Relaxed structures: amorphous Zr60Bi31Hf9 oxide

A learned potential made each cell by melting and quenching, and DFT then relaxed it at 0 K.

A cell of the glass, with its volume free (Bi10Hf3O63Zr21), relaxed in r2SCAN+rVV10:
97
Lattice="11.0601 0 0 0 11.0601 0 0 0 11.0601" pbc="T T T"
O 5.988 5.937 0.081
O 5.279 8.63 0.223
O 7.829 9.771 0.348
O 10.311 8.767 0.373
O 4.488 3.329 0.493
Zr 3.999 10.226 0.782
Zr 10.445 5.375 0.944
O 3.491 5.95 0.998
Zr 7.006 7.815 0.969
O 5.559 0.518 1.051
O 2.396 0.555 1.056
O 8.272 1.45 1.107
O 9.788 3.492 1.318
O 8.826 6.724 1.484
O 1.195 4.487 1.582
O 0.707 7.094 1.596
Zr 5.409 4.804 1.715
Zr 7.38 10.889 2.053
O 7.205 4.03 2.343
Zr 10.155 8.264 2.384
O 3.324 9.232 2.416
O 9.331 10.172 2.51
Zr 2.16 5.931 2.648
O 6.359 6.526 2.565
O 6.475 9.207 2.736
Bi 1.719 2.008 2.928
Hf 8.688 2.619 2.859
O 10.218 5.45 3.137
O 4.015 4.941 3.171
Zr 8.153 5.723 3.355
O 7.693 1.072 3.68
O 10.6 2.38 3.714
O 0.347 8.999 3.727
O 8.799 7.69 3.887
O 1.391 0.215 4.062
O 1.624 4.42 4.123
Zr 2.373 9.405 4.108
O 2.224 7.26 4.314
O 3.23 2.209 4.508
O 8.635 3.919 4.52
Bi 10.295 10.799 4.488
Bi 5.701 8.087 4.554
Hf 10.75 4.272 4.787
O 5.655 3.247 4.869
Zr 3.61 4.158 5.035
O 4.196 9.617 5.185
O 7.525 6.01 5.274
Bi 5.745 1.199 5.367
O 5.067 5.579 5.716
O 10.589 6.118 5.878
Zr 8.863 7.51 5.946
O 7.125 8.748 6.048
O 10.125 9.053 6.053
Zr 6.852 4.284 6.214
O 1.71 9.314 6.223
Zr 1.492 7.133 6.332
O 10.662 3.329 6.541
O 2.311 5.308 6.456
O 7.337 2.113 6.602
O 10.321 0.536 6.883
O 4.237 0.876 6.991
O 3.95 3.558 7.049
Bi 2.4 2.044 7.111
O 3.285 7.503 7.216
Bi 3.605 9.812 7.44
Zr 9.199 2.031 7.545
Zr 4.196 5.687 7.565
O 8.446 4.227 7.746
Zr 0.095 9.854 7.66
O 8.215 6.876 7.827
O 1.818 0.006 8.044
O 6.023 4.691 8.041
Bi 10.455 4.929 8.226
O 0.604 7.798 8.227
Bi 7.226 8.692 8.54
O 9.28 9.565 8.735
O 5.423 7.077 8.781
O 10.412 2.925 9.067
O 8.564 1.083 9.322
O 2.348 2.326 9.317
O 3.279 5.546 9.398
Zr 7.319 5.468 9.414
O 0.472 9.998 9.76
O 3.649 10.867 9.989
Zr 1.668 0.606 10.194
O 7.752 7.416 10.19
Bi 5.527 1.912 10.335
O 9.169 4.932 10.279
O 0.568 5.851 10.338
Zr 0.775 7.912 10.344
O 7.112 3.389 10.364
Zr 4.227 7.075 10.454
Hf 9.557 10.511 10.511
Zr 9.079 2.689 10.639
O 2.667 8.384 10.649
Bi 2.43 4.133 10.74
O 10.764 1.056 10.939

A cell of the glass, with its volume free (Bi12Hf3O66Zr21), relaxed in r2SCAN+rVV10:
102
Lattice="11.2134 0 0 0 11.2134 0 0 0 11.2134" pbc="T T T"
Zr 1.545 3.548 0.148
O 3.416 4.887 0.118
O 8.942 8.136 0.147
Bi 10.397 6.066 0.282
O 8.604 2.012 0.366
O 5.763 7.571 0.398
Zr 2.297 0.428 0.532
O 0.619 1.737 0.481
O 10.13 10.904 0.54
O 8.458 4.79 0.829
O 5.92 4.716 0.947
Zr 4.417 3.197 1.05
O 0.733 5 1.456
O 7.561 9.814 1.54
O 4.007 0.884 1.645
Bi 6.769 0.685 1.658
O 2.43 9.686 1.788
O 10.904 7.533 1.857
Bi 1.842 7.374 1.97
O 2.538 3.156 2.113
Zr 10.607 0.957 2.177
Zr 9.291 8.893 2.195
Zr 7.247 5.424 2.398
Bi 4.553 9.69 2.569
O 8.259 7.086 2.694
O 1.427 0.741 2.797
O 8.608 0.94 2.814
O 10.754 2.929 2.834
O 5.127 2.851 2.952
O 10.745 10.185 3.004
Hf 1.133 4.164 3.42
Zr 3.299 1.696 3.51
O 2.476 5.687 3.494
O 7.84 3.999 3.672
O 5.681 5.457 3.824
O 4.399 7.998 3.845
O 6.254 11.083 3.803
Zr 1.378 10.153 3.941
O 1.447 8.162 3.955
O 8.498 9.358 4.136
O 3.454 10.844 4.125
Zr 9.535 3.207 4.498
Zr 8.164 0.118 4.639
O 10.872 4.782 4.642
O 10.075 1.18 4.663
O 2.049 2.869 4.714
Zr 5.91 3.513 4.774
Bi 7.052 7.791 4.776
Zr 3.84 6.335 4.861
O 4.424 1.995 5.192
O 7.397 2.054 5.404
O 4.295 4.429 5.757
Bi 0.292 7.137 5.931
O 1.099 10.459 5.888
Bi 4.895 11.07 6.037
O 2.255 6.376 6.233
O 6.442 9.241 6.231
O 8.479 7.621 6.353
O 5.184 6.774 6.523
O 9.534 3.155 6.56
O 7.015 4.598 6.629
O 3.657 9.388 6.634
Zr 3.039 2.769 6.723
O 8.714 11.074 6.693
Bi 10.917 0.781 6.793
O 3.148 0.766 7.349
O 1.066 2.827 7.251
Zr 7.642 2.755 7.428
O 5.571 2.73 7.496
O 10.631 5.729 7.56
Hf 5.15 4.899 7.672
O 0.969 8.251 7.727
Zr 7.956 9.472 7.703
Zr 4.936 8.342 7.87
Bi 8.535 6.301 8.04
Zr 2.158 10.122 8.009
Zr 10.795 3.747 8.2
O 3.386 4.093 8.169
O 5.832 10.393 8.212
O 9.503 8.247 8.461
O 0.203 10.675 8.545
Bi 2.034 6.642 8.749
O 10.249 1.855 8.854
O 4.448 6.476 8.912
O 6.786 8.084 8.929
O 8.705 3.979 9.009
O 3.203 8.569 8.975
O 7.433 1.645 9.186
Bi 5.264 0.891 9.46
O 6.212 4.802 9.533
O 8.381 10.273 9.609
O 0.42 4.366 9.95
Bi 10.764 9.065 9.977
O 2.512 10.848 10.005
Zr 9.283 0.795 10.175
O 0.875 7.275 10.563
Zr 7.533 3.576 10.705
Hf 5.036 5.95 10.757
O 3.075 2.259 10.897
Zr 7.092 8.982 10.887
O 5.933 10.684 10.995
O 5.89 2.368 11.172

A cell of the glass, with its volume free (Bi10Hf3O63Zr21), relaxed in r2SCAN+rVV10:
97
Lattice="10.9469 0 0 0 10.9469 0 0 0 10.9469" pbc="T T T"
O 10.656 4.399 0.022
O 7.613 5.254 0.044
Zr 8.031 10.704 0.01
O 1.074 0.403 0.071
Zr 0.95 2.789 0.717
O 4.642 4.649 0.746
Zr 7.738 7.599 0.737
O 6.503 9.282 0.778
Zr 4.437 6.783 0.874
O 9.201 9.28 1.039
O 3.801 0.425 1.085
O 9.383 0.952 1.069
O 1.273 8.961 1.134
Zr 4.454 2.496 1.23
Bi 0.099 6.282 1.183
O 6.811 0.634 1.493
O 6.709 3.128 1.487
O 3.934 8.896 1.75
Zr 10.779 10.543 1.781
O 6.22 6.63 1.927
O 8.963 6.42 1.967
O 2.71 2.749 2.233
O 0.754 4.447 2.219
Zr 7.496 4.934 2.191
Zr 5.344 10.376 2.23
O 0.549 1.581 2.362
O 3.211 6.57 2.496
Hf 8.151 1.679 2.578
O 9.015 3.492 2.655
O 4.817 1.458 3.002
Zr 2.221 8.4 2.961
O 0.626 7.221 3.246
O 1.248 10.266 3.321
O 9.37 0.202 3.505
Zr 2.26 1.16 3.583
Bi 3.513 4.815 3.799
Bi 10.812 3.684 3.968
O 5.932 10.296 4.18
O 7.46 5.066 4.257
O 7.225 1.835 4.397
O 3.499 10.832 4.752
O 1.676 4.905 4.92
O 7.102 7.914 4.86
O 2.337 8.156 4.947
Zr 5.211 1.352 4.968
O 3.31 2.535 4.96
O 10.037 5.417 5.048
O 0.964 1.376 5.163
Zr 0.686 6.834 5.28
O 4.252 5.89 5.442
Zr 8.363 6.587 5.536
Bi 10.018 10.691 5.466
O 9.967 8.007 5.56
O 5.566 3.302 5.754
Bi 7.691 3.472 5.852
Zr 6.33 9.277 5.997
Bi 2.616 9.773 6.44
O 8.088 10.138 6.523
Bi 2.002 2.696 6.621
O 5.73 0.43 6.774
O 9.465 1.452 6.848
O 6.916 5.501 6.813
Zr 4.945 4.92 6.952
O 1.177 7.291 7.228
O 4.459 8.974 7.156
O 2.948 0.96 7.431
O 9.078 6.472 7.55
O 6.651 7.948 7.774
O 3.871 3.276 7.938
Zr 7.934 0.774 8.001
O 6.666 2.386 8.065
O 3.436 5.791 8.209
Bi 10.138 8.145 8.296
Zr 4.745 1.349 8.425
O 8.437 4.293 8.802
Hf 7.385 6.205 8.84
Bi 0.409 0.462 8.933
Bi 10.531 4.455 8.869
O 5.755 4.831 9.052
Zr 2.185 7.199 9.056
Zr 5.427 8.9 9.129
O 1.654 9.259 9.208
O 6.764 10.429 9.217
O 9.406 10.592 9.251
O 4.16 10.639 9.472
O 0.15 2.435 9.629
O 0.257 6.69 9.581
Hf 3.802 4.41 9.791
O 8.597 7.592 9.865
O 8.028 1.655 10.007
Zr 7.056 3.386 10.119
O 5.138 2.442 10.196
O 6.049 7.219 10.242
O 3.738 8.168 10.228
O 2.689 2.959 10.648
O 2.693 5.921 10.657
Zr 2.755 9.93 10.94

A cell of the glass, with its volume free (Bi12Hf3O66Zr21), relaxed in r2SCAN+rVV10:
102
Lattice="11.2096 0 0 0 11.2096 0 0 0 11.2096" pbc="T T T"
O 2.508 9.589 0.177
O 7.909 11.159 0.302
O 10.248 8.671 0.409
O 1.921 1.169 0.502
O 4.242 5.937 0.589
O 7.204 8.294 0.73
O 8.477 2.429 0.824
Zr 3.302 7.738 0.846
Bi 1.629 3.184 0.867
O 8.309 6.022 1.008
O 1.438 6.866 0.969
O 6.239 4.356 1.202
Zr 6.236 6.472 1.431
O 3.585 3.442 1.554
Bi 1.249 10.775 1.661
Zr 8.816 8.052 1.93
Zr 8.712 0.835 2.052
O 4.88 7.974 2.137
Bi 9.427 4.443 2.425
O 10.745 1.014 2.524
O 10.3 6.686 2.455
O 2.505 8.481 2.781
O 9.045 9.863 2.931
Bi 4.817 10.967 2.904
Bi 5.118 3.525 3.037
O 7.002 0.631 3.075
Zr 0.929 7.115 3.127
O 2.611 0.055 3.202
O 7.411 7.168 3.168
O 0.289 3.695 3.322
O 5.338 5.679 3.424
O 8.81 2.526 3.538
O 2.555 5.845 3.47
Hf 4.074 7.361 3.944
O 0.284 8.89 3.978
O 8.707 5.111 4.328
Hf 10.851 1.966 4.385
O 4.322 9.538 4.395
O 5.003 1.24 4.482
O 3.671 3.737 4.745
Zr 1.701 4.42 4.748
Zr 2.12 9.777 4.74
Zr 9.984 10.054 4.739
Zr 7.289 1.654 4.856
Zr 6.831 5.991 4.949
O 0.311 6.069 4.886
O 0.441 0.059 4.969
O 9.212 0.695 5.005
O 1.582 2.316 5.148
O 6.584 3.601 5.175
O 2.487 7.773 5.244
O 5.453 7.472 5.41
Zr 3.591 2.009 5.813
O 10.607 3.514 5.942
Zr 9.855 5.495 5.959
O 8.332 6.969 6.025
O 2.989 0.026 6.052
O 6.901 11.115 6.124
O 2.042 5.207 6.644
Bi 5.321 9.671 6.606
O 9.233 9.687 6.557
O 1.102 9.467 6.656
O 8.02 2.161 6.848
O 6.26 5.487 6.953
Zr 1.455 7.326 7.019
Zr 1.196 0.356 7.115
O 4.991 2.261 7.334
O 10.624 6.984 7.263
O 10.506 0.951 7.391
Zr 6.582 3.599 7.393
Zr 8.401 0.233 7.577
O 2.344 2.234 7.622
O 8.792 4.577 7.62
Zr 8.809 8.022 7.694
O 3.178 8.063 7.81
Zr 10.007 2.946 7.934
O 6.794 8.591 7.969
Zr 2.129 4.331 8.527
Bi 5.096 6.726 8.524
O 4.385 10.478 8.693
O 4.25 4.73 8.848
O 6.884 0.376 8.962
O 0.228 3.77 9.008
O 1.625 6.242 9.01
O 1.677 11.079 8.983
O 8.916 9.829 9.077
Bi 3.881 1.355 9.24
O 9.027 1.779 9.263
Zr 2.823 9.35 9.341
O 0.621 8.633 9.391
O 6.752 3.522 9.45
O 8.851 7.122 9.473
Bi 8.283 5.197 10.193
Bi 6.823 9.602 10.186
Bi 10.652 10.249 10.23
O 2.808 3.453 10.319
O 6.302 5.98 10.317
O 4.278 8.157 10.271
Hf 7.378 1.737 10.473
Bi 0.027 6.856 10.496
O 5.346 2.011 10.897
Zr 4.857 4.158 10.875

A cell of the glass, with its volume free (Bi10Hf4O65Zr21), relaxed in r2SCAN+rVV10:
100
Lattice="11.1925 0 0 0 11.1925 0 0 0 11.1925" pbc="T T T"
O 4.747 0.921 0.083
Bi 8.218 9.895 0.099
Zr 8.408 2.631 0.188
Hf 2.124 9.335 0.218
O 2.563 2.806 0.306
O 9.975 7.418 0.357
O 4.114 9.041 0.419
O 9.101 0.697 0.549
Zr 4.682 2.97 0.568
O 7.088 7.594 0.613
O 8.363 4.649 0.755
O 0.232 10.102 0.863
O 0.368 1.932 1.31
O 0.535 5.074 1.358
Bi 5.136 7.176 1.374
O 6.808 10.937 1.439
O 1.366 7.769 1.544
O 2.618 10.863 1.601
O 5.702 4.278 1.729
Zr 4.782 10.635 1.669
Zr 1.587 3.452 1.967
Zr 10.531 8.508 2.059
O 7.961 2.434 2.203
O 8.915 9.64 2.229
O 3.009 5.3 2.282
Zr 0.767 0.267 2.512
O 3.668 2.842 2.602
Zr 7.49 4.376 2.78
O 5.347 8.806 2.766
Hf 8.251 0.454 2.9
Zr 1.681 6.574 3.242
O 8.492 5.959 3.408
O 5.762 6.211 3.352
O 4.765 0.44 3.458
O 10.12 0.956 3.488
O 10.832 7.111 3.501
O 0.029 9.79 3.483
Zr 4.473 4.621 3.639
O 1.289 2.222 3.66
Bi 7.092 8.103 4.096
O 0.812 4.955 4.197
O 7.464 10.233 4.166
O 2.025 11.1 4.202
Zr 3.23 1.509 4.251
O 6.37 3.709 4.331
O 1.869 8.114 4.64
O 9.262 3.717 4.685
Zr 9.978 5.717 4.745
O 7.59 1.39 4.756
O 3.245 5.974 4.784
Zr 10.754 2.206 5.081
O 3.541 3.461 5.168
Zr 0.858 9.824 5.317
Bi 6.127 11.132 5.542
O 0.076 0.468 6.043
Hf 7.551 3.034 5.999
O 8.87 6.947 6.025
Bi 3.61 8.005 6.019
O 6.097 8.658 6.02
Zr 1.862 4.96 6.103
O 3.594 1.139 6.234
O 0.759 3.263 6.293
O 10.358 9.33 6.436
O 11.172 5.808 6.597
O 5.876 4.264 6.696
O 9.318 1.993 6.753
O 2.33 9.745 6.808
Zr 4.45 2.902 6.987
O 7.617 10.532 7.108
Zr 9.535 11.136 7.169
O 8.456 4.437 7.271
O 2.427 6.708 7.296
O 6.306 1.841 7.355
Bi 6.921 6.001 7.498
O 3.064 4.204 7.725
Bi 10.087 7.571 7.673
Zr 2.787 0.089 8.079
Zr 6.381 9.139 8.137
Bi 10.357 3.925 8.214
O 4.755 10.605 8.197
O 4.932 7.69 8.27
O 1.408 1.676 8.724
O 3.968 1.845 8.762
O 7.98 7.926 8.752
O 9.871 10.844 9.03
Bi 3.374 6.406 9.191
Zr 5.752 0.949 9.379
Zr 2.455 3.234 9.529
O 6.927 5.455 9.529
O 9.99 5.735 9.619
O 1.316 4.888 9.706
O 2.072 10.423 9.747
O 6.728 10.442 9.744
O 9.869 2.661 9.983
O 4.267 4.101 10.21
O 1.749 7.58 10.203
Bi 11.144 0.798 10.432
O 6.652 2.449 10.507
Zr 8.227 6.278 10.717
Hf 0.383 6.24 10.961

A cell of the glass, with its volume free (Bi12Hf3O66Zr21), relaxed in r2SCAN+rVV10:
102
Lattice="11.5433 0 0 0 11.5433 0 0 0 11.5433" pbc="T T T"
O 10.71 6.891 0.019
O 8.557 8.431 0.176
Zr 6.412 0.198 0.297
Bi 6.957 4.141 0.319
O 5.928 2.082 0.504
O 1.768 7.296 0.45
Bi 3.694 8.437 0.547
O 2.55 1.244 0.623
Bi 3.833 2.977 0.635
O 5.952 7.311 0.695
O 8.296 11.372 0.659
Bi 0.204 2.454 1.046
O 2.693 10.295 1.082
O 8.895 5.308 1.21
O 0.04 11.451 1.242
Zr 0.732 5.708 1.32
O 2.139 4.163 1.485
Zr 9.22 7.399 1.706
O 9.821 1.891 1.984
Zr 9.745 11.351 1.984
O 5.739 11.066 2.084
O 5.369 5.033 2.325
Zr 1.791 0.003 2.429
O 7.35 3.3 2.416
O 11.195 4.136 2.428
O 11.066 6.873 2.524
O 9.816 9.287 2.506
O 4.044 2.67 2.718
Zr 5.613 6.924 2.656
O 3.867 7.977 2.721
O 1.274 1.925 2.937
Zr 9.252 3.653 2.9
O 7.653 7.214 3.027
Zr 2.369 3.689 3.58
O 1.564 5.548 3.586
O 0.899 10.178 3.638
Zr 5.847 3.554 3.833
Zr 5.198 11.532 3.9
O 3.197 0.06 3.957
O 9.899 11.365 4.07
O 9.421 5.213 4.281
Hf 11.36 6.162 4.415
Zr 10.722 9.355 4.387
O 5.939 1.683 4.513
O 9.329 2.554 4.698
O 4.043 4.428 4.664
Bi 2.62 8.965 4.707
O 5.767 6.923 4.886
O 9.809 7.581 4.859
Zr 7.879 6.672 5.031
O 0.732 7.897 4.986
O 7.135 4.557 5.073
O 5.285 9.97 5.136
O 1.624 3.005 5.457
Zr 10.044 0.939 5.803
O 11.099 5.048 6.13
O 7.71 8.478 6.102
Bi 2.472 1.158 6.217
Zr 9.162 3.999 6.185
Hf 4.304 5.705 6.201
O 3.714 7.721 6.201
O 10.369 10.018 6.329
O 0.436 0.574 6.583
Zr 5.683 8.625 6.563
O 8.471 0.45 6.917
O 1.812 9.698 6.919
O 2.506 5.514 7.049
O 8.461 5.872 6.97
O 10.282 2.575 7.125
O 5.168 4.183 7.209
O 5.129 1.033 7.39
Bi 1.025 4.029 7.435
Zr 8.663 9.934 7.521
O 5.71 6.688 7.62
O 7.844 3.37 7.749
Bi 10.298 7.116 7.655
O 2.75 2.585 7.863
O 6.722 9.895 7.954
O 4.329 9.508 8.081
Zr 0.287 10.629 8.09
Bi 2.622 8.202 8.228
Zr 6.784 5.046 8.304
Zr 4.653 2.625 8.453
O 8.877 8.3 8.767
O 9.986 10.943 8.806
Zr 5.384 11.151 8.784
Bi 8.747 1.691 8.939
O 10.572 5.454 8.894
O 0.248 8.588 8.928
O 1.322 0.043 9.481
O 6.959 0.59 9.707
O 5.767 3.888 9.696
O 4.061 1.122 9.805
O 7.743 5.913 10.002
O 2.438 9.312 10.255
Bi 7.113 7.956 10.357
O 8.737 3.383 10.744
Zr 9.831 5.158 10.711
Hf 2.851 11.339 10.746
O 4.953 10.54 10.811
Bi 0.315 8.755 11.104
O 0.046 4.452 11.355
